Relaxed structures from a DFT study of an adlayer of atomic Si on Mo(321)

They can include metastable forms and reference structures, such as a clean host or a free molecule. Learned potentials proposed many of the starting structures, and made any amorphous part.

A slab (Mo66Si), relaxed in rev-vdW-DF2 with the first 30 atoms held:
67
Lattice="9.9571 0 0 -1.9914 11.1768 0 0 0 25" pbc="T T F"
Mo 0 0 6
Mo 7.966 1.863 6
Mo 5.974 3.726 6
Mo 3.983 5.588 6
Mo 1.991 7.451 6
Mo 0 9.314 6
Mo 2.987 0.532 6.841
Mo 0.996 2.395 6.841
Mo 8.961 4.258 6.841
Mo 6.97 6.121 6.841
Mo 4.978 7.983 6.841
Mo 2.987 9.846 6.841
Mo 5.974 1.065 7.683
Mo 3.983 2.927 7.683
Mo 1.991 4.79 7.683
Mo 0 6.653 7.683
Mo 7.966 8.516 7.683
Mo 5.974 10.379 7.683
Mo 8.961 1.597 8.525
Mo 6.97 3.46 8.525
Mo 4.978 5.322 8.525
Mo 2.987 7.185 8.525
Mo 0.996 9.048 8.525
Mo -0.996 10.911 8.525
Mo 3.983 0.266 9.366
Mo 1.991 2.129 9.366
Mo 0 3.992 9.366
Mo 7.966 5.854 9.366
Mo 5.974 7.717 9.366
Mo 3.983 9.58 9.366
Mo 6.98 0.793 10.185
Mo 4.995 2.654 10.218
Mo 3.003 4.523 10.213
Mo 1.015 6.38 10.221
Mo -0.976 8.242 10.229
Mo 6.992 10.098 10.214
Mo 0.046 1.303 11.056
Mo 8.007 3.175 11.066
Mo 6.015 5.037 11.066
Mo 4.021 6.898 11.076
Mo 2.034 8.759 11.074
Mo 0.038 10.624 11.077
Mo 3.035 1.854 11.893
Mo 1.031 3.695 11.924
Mo -0.96 5.556 11.921
Mo 7.01 7.425 11.913
Mo 5.014 9.285 11.901
Mo 3.014 11.164 11.899
Mo 7.934 0.542 12.64
Mo 5.978 2.404 12.747
Mo 3.995 4.264 12.775
Mo 2.007 6.118 12.771
Mo 0.03 7.973 12.789
Mo 8.009 9.826 12.819
Mo 0.983 1.069 13.533
Mo 8.921 2.913 13.541
Mo 6.943 4.794 13.482
Mo 4.936 6.654 13.488
Mo 2.987 8.558 13.502
Mo 1.009 10.401 13.494
Mo 3.989 1.579 14.209
Mo 1.968 3.445 14.23
Mo -0.02 5.293 14.225
Mo 7.927 7.158 14.24
Mo 5.985 9.031 14.257
Mo 4.038 10.937 14.253
Si 8.98 0.163 14.892

A slab (Mo66Si), relaxed in rev-vdW-DF2 with the first 30 atoms held:
67
Lattice="9.9571 0 0 -1.9914 11.1768 0 0 0 25" pbc="T T F"
Mo 0 0 6
Mo 7.966 1.863 6
Mo 5.974 3.726 6
Mo 3.983 5.588 6
Mo 1.991 7.451 6
Mo 0 9.314 6
Mo 2.987 0.532 6.841
Mo 0.996 2.395 6.841
Mo 8.961 4.258 6.841
Mo 6.97 6.121 6.841
Mo 4.978 7.983 6.841
Mo 2.987 9.846 6.841
Mo 5.974 1.065 7.683
Mo 3.983 2.927 7.683
Mo 1.991 4.79 7.683
Mo 0 6.653 7.683
Mo 7.966 8.516 7.683
Mo 5.974 10.379 7.683
Mo 8.961 1.597 8.525
Mo 6.97 3.46 8.525
Mo 4.978 5.322 8.525
Mo 2.987 7.185 8.525
Mo 0.996 9.048 8.525
Mo -0.996 10.911 8.525
Mo 3.983 0.266 9.366
Mo 1.991 2.129 9.366
Mo 0 3.992 9.366
Mo 7.966 5.854 9.366
Mo 5.974 7.717 9.366
Mo 3.983 9.58 9.366
Mo 6.99 0.79 10.214
Mo 4.995 2.649 10.209
Mo 3.003 4.519 10.206
Mo 1.013 6.376 10.221
Mo -0.975 8.245 10.219
Mo 6.996 10.106 10.217
Mo 7.997 3.172 11.039
Mo 0.038 1.308 11.079
Mo 6.01 5.032 11.066
Mo 4.016 6.899 11.069
Mo 2.027 8.758 11.069
Mo 0.031 10.629 11.082
Mo 3.024 1.845 11.903
Mo 1.034 3.709 11.906
Mo -0.973 5.569 11.901
Mo 7.012 7.434 11.905
Mo 5.017 9.289 11.902
Mo 3.02 11.148 11.903
Mo 7.985 0.508 12.746
Mo 5.996 2.373 12.749
Mo 4.039 4.253 12.747
Mo 2.005 6.11 12.774
Mo 0.021 7.957 12.781
Mo 7.991 9.842 12.784
Mo 8.89 2.937 13.488
Mo 6.942 4.826 13.47
Mo 4.945 6.685 13.488
Mo 2.945 8.531 13.491
Mo 0.965 10.4 13.482
Mo 0.969 1.101 13.572
Mo 3.973 1.596 14.226
Mo 2.089 3.478 14.245
Mo 7.954 7.163 14.234
Mo 5.948 9.013 14.221
Mo 3.967 10.874 14.207
Mo -0.039 5.273 14.265
Si 0.166 2.791 15.6

A slab (Mo66Si3), relaxed in rev-vdW-DF2 with the first 30 atoms held:
69
Lattice="9.9571 0 0 -1.9914 11.1768 0 0 0 25" pbc="T T F"
Mo 0 0 6
Mo 7.966 1.863 6
Mo 5.974 3.726 6
Mo 3.983 5.588 6
Mo 1.991 7.451 6
Mo 0 9.314 6
Mo 2.987 0.532 6.841
Mo 0.996 2.395 6.841
Mo 8.961 4.258 6.841
Mo 6.97 6.121 6.841
Mo 4.978 7.983 6.841
Mo 2.987 9.846 6.841
Mo 5.974 1.065 7.683
Mo 3.983 2.927 7.683
Mo 1.991 4.79 7.683
Mo 0 6.653 7.683
Mo 7.966 8.516 7.683
Mo 5.974 10.379 7.683
Mo 8.961 1.597 8.525
Mo 6.97 3.46 8.525
Mo 4.978 5.322 8.525
Mo 2.987 7.185 8.525
Mo 0.996 9.048 8.525
Mo -0.996 10.911 8.525
Mo 3.983 0.266 9.366
Mo 1.991 2.129 9.366
Mo 0 3.992 9.366
Mo 7.966 5.854 9.366
Mo 5.974 7.717 9.366
Mo 3.983 9.58 9.366
Mo 6.973 0.791 10.18
Mo 4.983 2.667 10.185
Mo 3.003 4.524 10.219
Mo 1.012 6.385 10.229
Mo -0.977 8.237 10.219
Mo 6.978 10.106 10.181
Mo 0.053 1.321 11.064
Mo 8.019 3.177 11.056
Mo 6.023 5.045 11.079
Mo 4.028 6.902 11.076
Mo 2.029 8.767 11.088
Mo 0.049 10.63 11.072
Mo 3.032 1.844 11.912
Mo 1.051 3.693 11.918
Mo -0.953 5.541 11.942
Mo 7.009 7.411 11.92
Mo 5.002 9.286 11.904
Mo 3.03 11.164 11.884
Mo 7.937 9.854 12.645
Mo 7.933 0.551 12.651
Mo 5.944 2.418 12.658
Mo 3.984 4.28 12.762
Mo 2.015 6.132 12.787
Mo 0.039 7.972 12.809
Mo 6.929 4.764 13.549
Mo 4.991 6.659 13.506
Mo 3.018 8.537 13.512
Mo 0.987 1.031 13.61
Mo 8.969 2.904 13.589
Mo 1.021 10.396 13.572
Mo 4.008 1.619 14.249
Mo 1.995 3.45 14.229
Mo -0.024 5.293 14.258
Mo 7.99 7.174 14.27
Mo 6.049 9.087 14.297
Mo 4.044 10.918 14.283
Si 6.945 2.089 14.947
Si -0.987 9.519 14.928
Si 8.86 0.319 15.004

A slab (Mo66Si3), relaxed in rev-vdW-DF2 with the first 30 atoms held:
69
Lattice="9.9571 0 0 -1.9914 11.1768 0 0 0 25" pbc="T T F"
Mo 0 0 6
Mo 7.966 1.863 6
Mo 5.974 3.726 6
Mo 3.983 5.588 6
Mo 1.991 7.451 6
Mo 0 9.314 6
Mo 2.987 0.532 6.841
Mo 0.996 2.395 6.841
Mo 8.961 4.258 6.841
Mo 6.97 6.121 6.841
Mo 4.978 7.983 6.841
Mo 2.987 9.846 6.841
Mo 5.974 1.065 7.683
Mo 3.983 2.927 7.683
Mo 1.991 4.79 7.683
Mo 0 6.653 7.683
Mo 7.966 8.516 7.683
Mo 5.974 10.379 7.683
Mo 8.961 1.597 8.525
Mo 6.97 3.46 8.525
Mo 4.978 5.322 8.525
Mo 2.987 7.185 8.525
Mo 0.996 9.048 8.525
Mo -0.996 10.911 8.525
Mo 3.983 0.266 9.366
Mo 1.991 2.129 9.366
Mo 0 3.992 9.366
Mo 7.966 5.854 9.366
Mo 5.974 7.717 9.366
Mo 3.983 9.58 9.366
Mo 6.974 0.805 10.194
Mo 4.988 2.657 10.215
Mo 2.992 4.53 10.194
Mo 1.005 6.383 10.215
Mo -0.991 8.256 10.194
Mo 6.979 10.108 10.215
Mo 0.049 1.316 11.056
Mo 8.009 3.188 11.077
Mo 6.023 5.042 11.056
Mo 4.026 6.914 11.077
Mo 2.04 8.767 11.056
Mo 0.043 10.639 11.077
Mo 3.033 1.841 11.895
Mo 1.02 3.701 11.92
Mo -0.95 5.566 11.895
Mo 6.994 7.427 11.92
Mo 5.025 9.292 11.895
Mo 3.012 11.152 11.92
Mo 7.927 0.566 12.669
Mo 3.944 4.292 12.669
Mo -0.039 8.017 12.669
Mo 5.982 2.41 12.782
Mo 1.999 6.136 12.782
Mo 7.973 9.861 12.782
Mo 1.015 1.076 13.545
Mo 6.989 4.801 13.545
Mo 3.006 8.527 13.545
Mo 8.953 2.893 13.556
Mo 4.97 6.619 13.556
Mo 0.987 10.344 13.556
Mo 4.01 1.588 14.247
Mo 0.027 5.314 14.247
Mo 6.002 9.039 14.247
Mo 2.019 3.5 14.276
Mo 7.993 7.226 14.276
Mo 4.01 10.951 14.276
Si 9.018 0.163 14.905
Si 5.035 3.889 14.905
Si 1.052 7.614 14.905

A slab (Mo66Si3), relaxed in rev-vdW-DF2 with the first 30 atoms held:
69
Lattice="9.9571 0 0 -1.9914 11.1768 0 0 0 25" pbc="T T F"
Mo 0 0 6
Mo 7.966 1.863 6
Mo 5.974 3.726 6
Mo 3.983 5.588 6
Mo 1.991 7.451 6
Mo 0 9.314 6
Mo 2.987 0.532 6.841
Mo 0.996 2.395 6.841
Mo 8.961 4.258 6.841
Mo 6.97 6.121 6.841
Mo 4.978 7.983 6.841
Mo 2.987 9.846 6.841
Mo 5.974 1.065 7.683
Mo 3.983 2.927 7.683
Mo 1.991 4.79 7.683
Mo 0 6.653 7.683
Mo 7.966 8.516 7.683
Mo 5.974 10.379 7.683
Mo 8.961 1.597 8.525
Mo 6.97 3.46 8.525
Mo 4.978 5.322 8.525
Mo 2.987 7.185 8.525
Mo 0.996 9.048 8.525
Mo -0.996 10.911 8.525
Mo 3.983 0.266 9.366
Mo 1.991 2.129 9.366
Mo 0 3.992 9.366
Mo 7.966 5.854 9.366
Mo 5.974 7.717 9.366
Mo 3.983 9.58 9.366
Mo 6.974 0.793 10.182
Mo 4.985 2.661 10.2
Mo 3.002 4.521 10.212
Mo 1 6.385 10.185
Mo -0.984 8.249 10.232
Mo 6.985 10.11 10.216
Mo 0.046 1.316 11.067
Mo 8.02 3.181 11.059
Mo 6.022 5.047 11.075
Mo 4.03 6.899 11.056
Mo 2.036 8.77 11.076
Mo 0.038 10.636 11.079
Mo 3.03 1.85 11.897
Mo 1.048 3.698 11.9
Mo -0.966 5.559 11.925
Mo 7.019 7.426 11.912
Mo 5.014 9.274 11.925
Mo 3.007 11.141 11.907
Mo 7.925 0.548 12.638
Mo 1.956 6.147 12.648
Mo 5.948 2.418 12.668
Mo 4 4.265 12.801
Mo 0 8.005 12.755
Mo 7.998 9.851 12.817
Mo 4.975 6.633 13.543
Mo 1.031 10.396 13.512
Mo 0.991 1.053 13.553
Mo 8.979 2.924 13.59
Mo 6.981 4.792 13.552
Mo 2.97 8.491 13.561
Mo 7.965 7.157 14.234
Mo 3.992 1.597 14.255
Mo 2.018 3.456 14.261
Mo 0.052 5.358 14.261
Mo 5.982 9.058 14.273
Mo 4.052 10.917 14.292
Si 6.976 2.076 14.948
Si 3.003 5.765 14.906
Si 8.892 0.292 14.958

A slab (Mo66Si6), relaxed in rev-vdW-DF2 with the first 30 atoms held:
72
Lattice="9.9571 0 0 -1.9914 11.1768 0 0 0 25" pbc="T T F"
Mo 0 0 6
Mo 7.966 1.863 6
Mo 5.974 3.726 6
Mo 3.983 5.588 6
Mo 1.991 7.451 6
Mo 0 9.314 6
Mo 2.987 0.532 6.841
Mo 0.996 2.395 6.841
Mo 8.961 4.258 6.841
Mo 6.97 6.121 6.841
Mo 4.978 7.983 6.841
Mo 2.987 9.846 6.841
Mo 5.974 1.065 7.683
Mo 3.983 2.927 7.683
Mo 1.991 4.79 7.683
Mo 0 6.653 7.683
Mo 7.966 8.516 7.683
Mo 5.974 10.379 7.683
Mo 8.961 1.597 8.525
Mo 6.97 3.46 8.525
Mo 4.978 5.322 8.525
Mo 2.987 7.185 8.525
Mo 0.996 9.048 8.525
Mo -0.996 10.911 8.525
Mo 3.983 0.266 9.366
Mo 1.991 2.129 9.366
Mo 0 3.992 9.366
Mo 7.966 5.854 9.366
Mo 5.974 7.717 9.366
Mo 3.983 9.58 9.366
Mo 6.971 0.796 10.184
Mo 4.98 2.659 10.184
Mo 2.988 4.522 10.184
Mo 0.997 6.385 10.184
Mo -0.994 8.247 10.184
Mo 6.971 10.11 10.184
Mo 0.06 1.328 11.079
Mo 8.025 3.191 11.08
Mo 6.034 5.054 11.08
Mo 4.043 6.916 11.08
Mo 2.051 8.78 11.08
Mo 0.06 10.642 11.079
Mo 3.03 1.821 11.92
Mo 1.038 3.684 11.92
Mo -0.953 5.547 11.92
Mo 7.013 7.41 11.92
Mo 5.021 9.272 11.92
Mo 3.03 11.135 11.92
Mo 7.943 0.55 12.655
Mo 5.951 2.413 12.654
Mo 3.96 4.276 12.655
Mo 1.968 6.139 12.655
Mo -0.023 8.002 12.654
Mo 7.942 9.864 12.655
Mo 1.022 1.041 13.636
Mo 8.987 2.904 13.636
Mo 6.996 4.767 13.636
Mo 5.005 6.629 13.637
Mo 3.014 8.492 13.636
Mo 1.022 10.355 13.636
Mo 4.061 1.619 14.304
Mo 2.07 3.481 14.304
Mo 0.077 5.346 14.303
Mo 8.043 7.208 14.304
Mo 6.054 9.069 14.304
Mo 4.061 10.934 14.304
Si 8.846 0.329 15.009
Si 6.854 2.192 15.008
Si 4.863 4.055 15.009
Si 2.872 5.917 15.008
Si 0.879 7.781 15.008
Si -1.11 9.643 15.008

A slab (Mo66Si6), relaxed in rev-vdW-DF2 with the first 30 atoms held:
72
Lattice="9.9571 0 0 -1.9914 11.1768 0 0 0 25" pbc="T T F"
Mo 0 0 6
Mo 7.966 1.863 6
Mo 5.974 3.726 6
Mo 3.983 5.588 6
Mo 1.991 7.451 6
Mo 0 9.314 6
Mo 2.987 0.532 6.841
Mo 0.996 2.395 6.841
Mo 8.961 4.258 6.841
Mo 6.97 6.121 6.841
Mo 4.978 7.983 6.841
Mo 2.987 9.846 6.841
Mo 5.974 1.065 7.683
Mo 3.983 2.927 7.683
Mo 1.991 4.79 7.683
Mo 0 6.653 7.683
Mo 7.966 8.516 7.683
Mo 5.974 10.379 7.683
Mo 8.961 1.597 8.525
Mo 6.97 3.46 8.525
Mo 4.978 5.322 8.525
Mo 2.987 7.185 8.525
Mo 0.996 9.048 8.525
Mo -0.996 10.911 8.525
Mo 3.983 0.266 9.366
Mo 1.991 2.129 9.366
Mo 0 3.992 9.366
Mo 7.966 5.854 9.366
Mo 5.974 7.717 9.366
Mo 3.983 9.58 9.366
Mo 6.97 0.801 10.181
Mo 4.978 2.664 10.196
Mo 2.99 4.518 10.215
Mo 0.996 6.386 10.183
Mo -0.995 8.243 10.191
Mo 6.971 10.113 10.181
Mo 0.07 1.32 11.07
Mo 8.02 3.184 11.058
Mo 6.002 5.049 11.053
Mo 4.028 6.914 11.08
Mo 2.042 8.789 11.078
Mo 0.057 10.636 11.075
Mo 3.041 1.822 11.928
Mo 1.049 3.687 11.931
Mo -0.971 5.543 11.918
Mo 7.004 7.413 11.902
Mo 5.018 9.284 11.908
Mo 3.033 11.144 11.919
Mo 7.946 0.539 12.638
Mo 1.963 6.155 12.626
Mo 5.967 2.418 12.69
Mo -0.033 7.99 12.665
Mo 7.947 9.839 12.664
Mo 3.993 4.268 12.787
Mo 6.935 4.787 13.517
Mo 0.997 1.003 13.629
Mo 9.017 2.886 13.584
Mo 4.993 6.674 13.576
Mo 3.022 8.532 13.624
Mo 1.021 10.371 13.641
Mo 4.029 1.592 14.285
Mo 2.032 3.446 14.272
Mo 6.063 9.073 14.294
Mo 4.078 10.966 14.311
Mo 0.088 5.341 14.377
Mo 8.003 7.152 14.362
Si 2.937 5.827 14.926
Si 8.784 0.409 15.017
Si 6.909 2.316 15.05
Si 0.951 7.74 14.983
Si -1.08 9.557 14.995
Si 8.132 4.438 15.697

A slab (Mo66Si7), relaxed in rev-vdW-DF2 with the first 30 atoms held:
73
Lattice="9.9571 0 0 -1.9914 11.1768 0 0 0 25" pbc="T T F"
Mo 0 0 6
Mo 7.966 1.863 6
Mo 5.974 3.726 6
Mo 3.983 5.588 6
Mo 1.991 7.451 6
Mo 0 9.314 6
Mo 2.987 0.532 6.841
Mo 0.996 2.395 6.841
Mo 8.961 4.258 6.841
Mo 6.97 6.121 6.841
Mo 4.978 7.983 6.841
Mo 2.987 9.846 6.841
Mo 5.974 1.065 7.683
Mo 3.983 2.927 7.683
Mo 1.991 4.79 7.683
Mo 0 6.653 7.683
Mo 7.966 8.516 7.683
Mo 5.974 10.379 7.683
Mo 8.961 1.597 8.525
Mo 6.97 3.46 8.525
Mo 4.978 5.322 8.525
Mo 2.987 7.185 8.525
Mo 0.996 9.048 8.525
Mo -0.996 10.911 8.525
Mo 3.983 0.266 9.366
Mo 1.991 2.129 9.366
Mo 0 3.992 9.366
Mo 7.966 5.854 9.366
Mo 5.974 7.717 9.366
Mo 3.983 9.58 9.366
Mo 6.97 0.792 10.187
Mo 4.973 2.655 10.168
Mo 2.986 4.524 10.182
Mo 0.996 6.385 10.19
Mo -0.994 8.245 10.191
Mo 6.973 10.112 10.193
Mo 0.049 1.328 11.071
Mo 8.012 3.19 11.052
Mo 6.024 5.061 11.074
Mo 4.035 6.926 11.078
Mo 2.05 8.775 11.081
Mo 0.067 10.631 11.074
Mo 3.022 1.828 11.921
Mo 1.03 3.683 11.906
Mo -0.964 5.542 11.922
Mo 7.009 7.408 11.922
Mo 5.025 9.273 11.928
Mo 3.039 11.133 11.92
Mo 5.939 2.416 12.631
Mo 3.961 4.292 12.629
Mo 7.964 0.55 12.695
Mo 1.964 6.126 12.663
Mo -0.018 7.979 12.674
Mo 7.949 9.854 12.66
Mo 1.056 1.025 13.602
Mo 8.919 2.93 13.581
Mo 6.973 4.765 13.629
Mo 5.012 6.655 13.634
Mo 3.022 8.493 13.648
Mo 1.039 10.343 13.623
Mo 4.073 1.622 14.297
Mo 8.055 7.183 14.312
Mo 6.066 9.088 14.326
Mo 4.075 10.931 14.311
Mo 2.08 3.456 14.361
Mo 0.068 5.293 14.371
Si 6.761 2.235 15.002
Si 4.827 4.071 14.995
Si 2.893 5.905 15.003
Si 0.891 7.726 15.018
Si -1.078 9.614 14.996
Si 8.873 0.418 15.093
Si 0.246 2.506 15.762

A slab (Mo66Si7), relaxed in rev-vdW-DF2 with the first 30 atoms held:
73
Lattice="9.9571 0 0 -1.9914 11.1768 0 0 0 25" pbc="T T F"
Mo 0 0 6
Mo 7.966 1.863 6
Mo 5.974 3.726 6
Mo 3.983 5.588 6
Mo 1.991 7.451 6
Mo 0 9.314 6
Mo 2.987 0.532 6.841
Mo 0.996 2.395 6.841
Mo 8.961 4.258 6.841
Mo 6.97 6.121 6.841
Mo 4.978 7.983 6.841
Mo 2.987 9.846 6.841
Mo 5.974 1.065 7.683
Mo 3.983 2.927 7.683
Mo 1.991 4.79 7.683
Mo 0 6.653 7.683
Mo 7.966 8.516 7.683
Mo 5.974 10.379 7.683
Mo 8.961 1.597 8.525
Mo 6.97 3.46 8.525
Mo 4.978 5.322 8.525
Mo 2.987 7.185 8.525
Mo 0.996 9.048 8.525
Mo -0.996 10.911 8.525
Mo 3.983 0.266 9.366
Mo 1.991 2.129 9.366
Mo 0 3.992 9.366
Mo 7.966 5.854 9.366
Mo 5.974 7.717 9.366
Mo 3.983 9.58 9.366
Mo 6.975 0.798 10.192
Mo 4.981 2.664 10.197
Mo 2.992 4.513 10.216
Mo 0.991 6.379 10.168
Mo -0.995 8.25 10.184
Mo 6.967 10.114 10.187
Mo 4.028 6.918 11.046
Mo 0.057 1.327 11.082
Mo 8.023 3.182 11.08
Mo 6.006 5.053 11.067
Mo 2.039 8.791 11.064
Mo 0.05 10.648 11.071
Mo 3.033 1.821 11.926
Mo 1.044 3.693 11.94
Mo -0.966 5.553 11.913
Mo 7.006 7.416 11.892
Mo 5.017 9.265 11.918
Mo 3.03 11.139 11.911
Mo 1.988 6.162 12.613
Mo 0.002 8.006 12.632
Mo 7.937 0.528 12.672
Mo 5.951 2.422 12.678
Mo 7.942 9.843 12.666
Mo 3.986 4.264 12.775
Mo 6.966 4.787 13.55
Mo 0.985 1.017 13.63
Mo 8.978 2.897 13.632
Mo 4.981 6.644 13.614
Mo 3.019 8.514 13.613
Mo 1.029 10.381 13.626
Mo 4.015 1.603 14.281
Mo 2.039 3.449 14.275
Mo 4.061 10.891 14.306
Mo 0.102 5.365 14.367
Mo 8.101 7.211 14.359
Mo 6.078 9.063 14.375
Si 2.891 5.833 14.938
Si 8.805 0.357 15.045
Si 6.899 2.124 14.985
Si 0.949 7.771 14.973
Si -1.059 9.622 14.998
Si 8.117 4.827 15.85
Si 6.204 6.308 15.768

A slab (Mo66Si9), relaxed in rev-vdW-DF2 with the first 30 atoms held:
75
Lattice="9.9571 0 0 -1.9914 11.1768 0 0 0 25" pbc="T T F"
Mo 0 0 6
Mo 7.966 1.863 6
Mo 5.974 3.726 6
Mo 3.983 5.588 6
Mo 1.991 7.451 6
Mo 0 9.314 6
Mo 2.987 0.532 6.841
Mo 0.996 2.395 6.841
Mo 8.961 4.258 6.841
Mo 6.97 6.121 6.841
Mo 4.978 7.983 6.841
Mo 2.987 9.846 6.841
Mo 5.974 1.065 7.683
Mo 3.983 2.927 7.683
Mo 1.991 4.79 7.683
Mo 0 6.653 7.683
Mo 7.966 8.516 7.683
Mo 5.974 10.379 7.683
Mo 8.961 1.597 8.525
Mo 6.97 3.46 8.525
Mo 4.978 5.322 8.525
Mo 2.987 7.185 8.525
Mo 0.996 9.048 8.525
Mo -0.996 10.911 8.525
Mo 3.983 0.266 9.366
Mo 1.991 2.129 9.366
Mo 0 3.992 9.366
Mo 7.966 5.854 9.366
Mo 5.974 7.717 9.366
Mo 3.983 9.58 9.366
Mo 6.965 0.797 10.18
Mo 4.981 2.662 10.2
Mo 2.987 4.521 10.201
Mo 0.989 6.371 10.183
Mo -0.998 8.249 10.173
Mo 6.97 10.11 10.192
Mo 4.027 6.912 11.043
Mo 2.042 8.769 11.041
Mo 0.04 1.333 11.057
Mo 8.014 3.194 11.088
Mo 6.033 5.05 11.081
Mo 0.035 10.656 11.059
Mo 3.018 1.82 11.909
Mo 1.032 3.679 11.925
Mo -0.957 5.558 11.938
Mo 7.014 7.425 11.912
Mo 5.015 9.275 11.905
Mo 3.013 11.134 11.92
Mo 7.925 0.534 12.649
Mo 0.011 8.014 12.597
Mo 5.957 2.413 12.661
Mo 3.963 4.257 12.7
Mo 1.983 6.119 12.693
Mo 7.964 9.862 12.694
Mo 4.988 6.631 13.529
Mo 0.958 1.067 13.592
Mo 8.974 2.912 13.637
Mo 3.002 8.499 13.605
Mo 1.054 10.347 13.591
Mo 6.995 4.783 13.666
Mo 0.113 5.34 14.317
Mo 4.047 1.537 14.378
Mo 2.054 3.434 14.374
Mo 8.116 7.269 14.365
Mo 6.031 9.015 14.391
Mo 4.065 10.918 14.351
Si 8.792 0.294 14.993
Si 6.859 2.151 15.008
Si 4.916 3.924 15.021
Si 0.831 7.82 14.962
Si 2.838 5.883 15.094
Si -1.08 9.748 15.098
Si 2.242 0.553 15.797
Si 6.243 6.588 15.814
Si 4.171 7.8 15.894

A slab (Mo66Si9), relaxed in rev-vdW-DF2 with the first 30 atoms held:
75
Lattice="9.9571 0 0 -1.9914 11.1768 0 0 0 25" pbc="T T F"
Mo 0 0 6
Mo 7.966 1.863 6
Mo 5.974 3.726 6
Mo 3.983 5.588 6
Mo 1.991 7.451 6
Mo 0 9.314 6
Mo 2.987 0.532 6.841
Mo 0.996 2.395 6.841
Mo 8.961 4.258 6.841
Mo 6.97 6.121 6.841
Mo 4.978 7.983 6.841
Mo 2.987 9.846 6.841
Mo 5.974 1.065 7.683
Mo 3.983 2.927 7.683
Mo 1.991 4.79 7.683
Mo 0 6.653 7.683
Mo 7.966 8.516 7.683
Mo 5.974 10.379 7.683
Mo 8.961 1.597 8.525
Mo 6.97 3.46 8.525
Mo 4.978 5.322 8.525
Mo 2.987 7.185 8.525
Mo 0.996 9.048 8.525
Mo -0.996 10.911 8.525
Mo 3.983 0.266 9.366
Mo 1.991 2.129 9.366
Mo 0 3.992 9.366
Mo 7.966 5.854 9.366
Mo 5.974 7.717 9.366
Mo 3.983 9.58 9.366
Mo 6.963 0.784 10.184
Mo 4.977 2.657 10.172
Mo 2.992 4.528 10.198
Mo 0.997 6.383 10.197
Mo -0.996 8.242 10.186
Mo 6.97 10.111 10.194
Mo 0.036 1.336 11.042
Mo 8.011 3.188 11.053
Mo 6.033 5.059 11.063
Mo 4.026 6.925 11.075
Mo 2.037 8.775 11.062
Mo 0.056 10.636 11.076
Mo 3.019 1.833 11.902
Mo 1.03 3.688 11.915
Mo -0.947 5.536 11.922
Mo 7.004 7.415 11.922
Mo 5.018 9.274 11.913
Mo 3.015 11.144 11.935
Mo 5.981 2.419 12.611
Mo 7.947 0.537 12.688
Mo 3.97 4.266 12.655
Mo 1.989 6.117 12.726
Mo -0.029 7.983 12.661
Mo 7.952 9.87 12.656
Mo 1 1.057 13.524
Mo 8.967 2.917 13.623
Mo 7.016 4.761 13.621
Mo 5.045 6.617 13.609
Mo 2.953 8.536 13.589
Mo 0.985 10.351 13.65
Mo 4.115 1.628 14.343
Mo 8.052 7.166 14.307
Mo 2.049 3.43 14.405
Mo 0.096 5.328 14.369
Mo 6.066 9.042 14.391
Mo 4.067 10.912 14.367
Si 6.787 2.198 14.981
Si 4.903 4.051 14.988
Si 0.835 7.767 15.021
Si -1.125 9.555 15.005
Si 8.803 0.344 15.093
Si 2.956 5.904 15.095
Si 2.251 0.972 15.818
Si 4.215 8.061 15.758
Si 0.203 2.222 15.911

A slab (Mo66Si12), relaxed in rev-vdW-DF2 with the first 30 atoms held:
78
Lattice="9.9571 0 0 -1.9914 11.1768 0 0 0 25" pbc="T T F"
Mo 0 0 6
Mo 7.966 1.863 6
Mo 5.974 3.726 6
Mo 3.983 5.588 6
Mo 1.991 7.451 6
Mo 0 9.314 6
Mo 2.987 0.532 6.841
Mo 0.996 2.395 6.841
Mo 8.961 4.258 6.841
Mo 6.97 6.121 6.841
Mo 4.978 7.983 6.841
Mo 2.987 9.846 6.841
Mo 5.974 1.065 7.683
Mo 3.983 2.927 7.683
Mo 1.991 4.79 7.683
Mo 0 6.653 7.683
Mo 7.966 8.516 7.683
Mo 5.974 10.379 7.683
Mo 8.961 1.597 8.525
Mo 6.97 3.46 8.525
Mo 4.978 5.322 8.525
Mo 2.987 7.185 8.525
Mo 0.996 9.048 8.525
Mo -0.996 10.911 8.525
Mo 3.983 0.266 9.366
Mo 1.991 2.129 9.366
Mo 0 3.992 9.366
Mo 7.966 5.854 9.366
Mo 5.974 7.717 9.366
Mo 3.983 9.58 9.366
Mo 6.971 0.789 10.185
Mo 4.978 2.658 10.185
Mo 2.989 4.52 10.191
Mo 0.999 6.383 10.19
Mo -0.998 8.24 10.196
Mo 6.969 10.1 10.186
Mo 0.041 1.317 11.03
Mo 7.999 3.192 11.027
Mo 5.995 5.07 11.042
Mo 0.044 10.633 11.039
Mo 4.012 6.927 11.073
Mo 2.034 8.776 11.053
Mo 3.028 1.832 11.92
Mo 1.027 3.69 11.908
Mo -0.971 5.558 11.909
Mo 6.992 7.431 11.94
Mo 5.008 9.286 11.944
Mo 3.02 11.15 11.915
Mo 8.009 0.545 12.649
Mo 5.99 2.416 12.657
Mo 3.989 4.271 12.685
Mo 1.982 6.123 12.658
Mo 0 7.978 12.68
Mo 7.99 9.841 12.685
Mo 1.03 1.054 13.546
Mo 8.977 2.917 13.533
Mo 6.98 4.787 13.529
Mo 4.972 6.648 13.636
Mo 2.985 8.51 13.648
Mo 1.027 10.364 13.571
Mo 4.097 1.628 14.432
Mo 2.044 3.413 14.417
Mo 0.044 5.256 14.405
Mo 8.011 7.156 14.413
Mo 6.084 9.114 14.449
Mo 4.135 10.993 14.372
Si 2.802 5.839 15
Si 0.833 7.672 15.027
Si 8.82 0.429 15.069
Si 6.804 2.279 15.071
Si 4.775 4.114 15.109
Si -1.122 9.65 15.08
Si 2.157 0.64 15.912
Si 0.167 2.402 15.907
Si 8.113 4.28 15.893
Si 6.216 5.964 15.904
Si 2.218 10.333 15.881
Si 4.113 8.777 15.98
